Relaxed crystal structures

Au4In3Pb3 (P3m1), relaxed in r2SCAN:
{"group": "P3m1", "cell": {"a": 4.654, "c": 13.425}, "sites": [["Au", "1a", 0, 0, 0], ["Au", "1a", 0, 0, 0.2185], ["Au", "1b", "1/3", "2/3", 0.4938], ["Au", "1b", "1/3", "2/3", 0.7093], ["In", "1a", 0, 0, 0.4275], ["In", "1a", 0, 0, 0.7788], ["In", "1b", "1/3", "2/3", 0.2856], ["Pb", "1b", "1/3", "2/3", 0.9251], ["Pb", "1c", "2/3", "1/3", 0.1178], ["Pb", "1c", "2/3", "1/3", 0.6016]]}

AuPb2 (I4/mcm), relaxed in r2SCAN:
{"group": "I4/mcm", "cell": {"a": 7.378, "c": 5.777}, "sites": [["Au", "4a", 0, 0, 0.25], ["Pb", "8h", 0.1603, 0.6603, 0]]}

AuInPb (F-43m), relaxed in r2SCAN:
{"group": "F-43m", "cell": {"a": 6.799}, "sites": [["Au", "4a", 0, 0, 0], ["In", "4c", 0.25, 0.25, 0.25], ["Pb", "4d", 0.75, 0.75, 0.75]]}

Au2In3Pb (Pn-3m), relaxed in r2SCAN:
{"group": "Pn-3m", "origin": 2, "cell": {"a": 6.699}, "sites": [["Au", "4b", 0, 0, 0], ["Pb", "2a", 0.25, 0.25, 0.25], ["In", "6d", 0.25, 0.75, 0.75]]}

AuIn3 (Pm-3m), relaxed in r2SCAN:
{"group": "Pm-3m", "cell": {"a": 6.692}, "sites": [["Au", "3c", 0, 0.5, 0.5], ["In", "1a", 0, 0, 0], ["In", "8g", 0.2582, 0.2582, 0.2582]]}

Au3In8Pb (Pm-3m), relaxed in r2SCAN:
{"group": "Pm-3m", "cell": {"a": 6.758}, "sites": [["Au", "3c", 0, 0.5, 0.5], ["Pb", "1a", 0, 0, 0], ["In", "8g", 0.2626, 0.2626, 0.2626]]}

Au3TlIn8 (Pm-3m), relaxed in r2SCAN:
{"group": "Pm-3m", "cell": {"a": 6.719}, "sites": [["Au", "3c", 0, 0.5, 0.5], ["Tl", "1a", 0, 0, 0], ["In", "8g", 0.2599, 0.2599, 0.2599]]}

Au3In10 (Pm-3m), relaxed in r2SCAN:
{"group": "Pm-3m", "cell": {"a": 6.898}, "sites": [["Au", "3c", 0, 0.5, 0.5], ["In", "1a", 0, 0, 0], ["In", "1b", 0.5, 0.5, 0.5], ["In", "8g", 0.2477, 0.2477, 0.2477]]}

AuInPb (P42/mmc), relaxed in r2SCAN:
{"group": "P4_2/mmc", "cell": {"a": 4.806, "c": 6.81}, "sites": [["Au", "2c", 0, 0.5, 0], ["In", "2e", 0, 0, 0.25], ["Pb", "2f", 0.5, 0.5, 0.25]]}
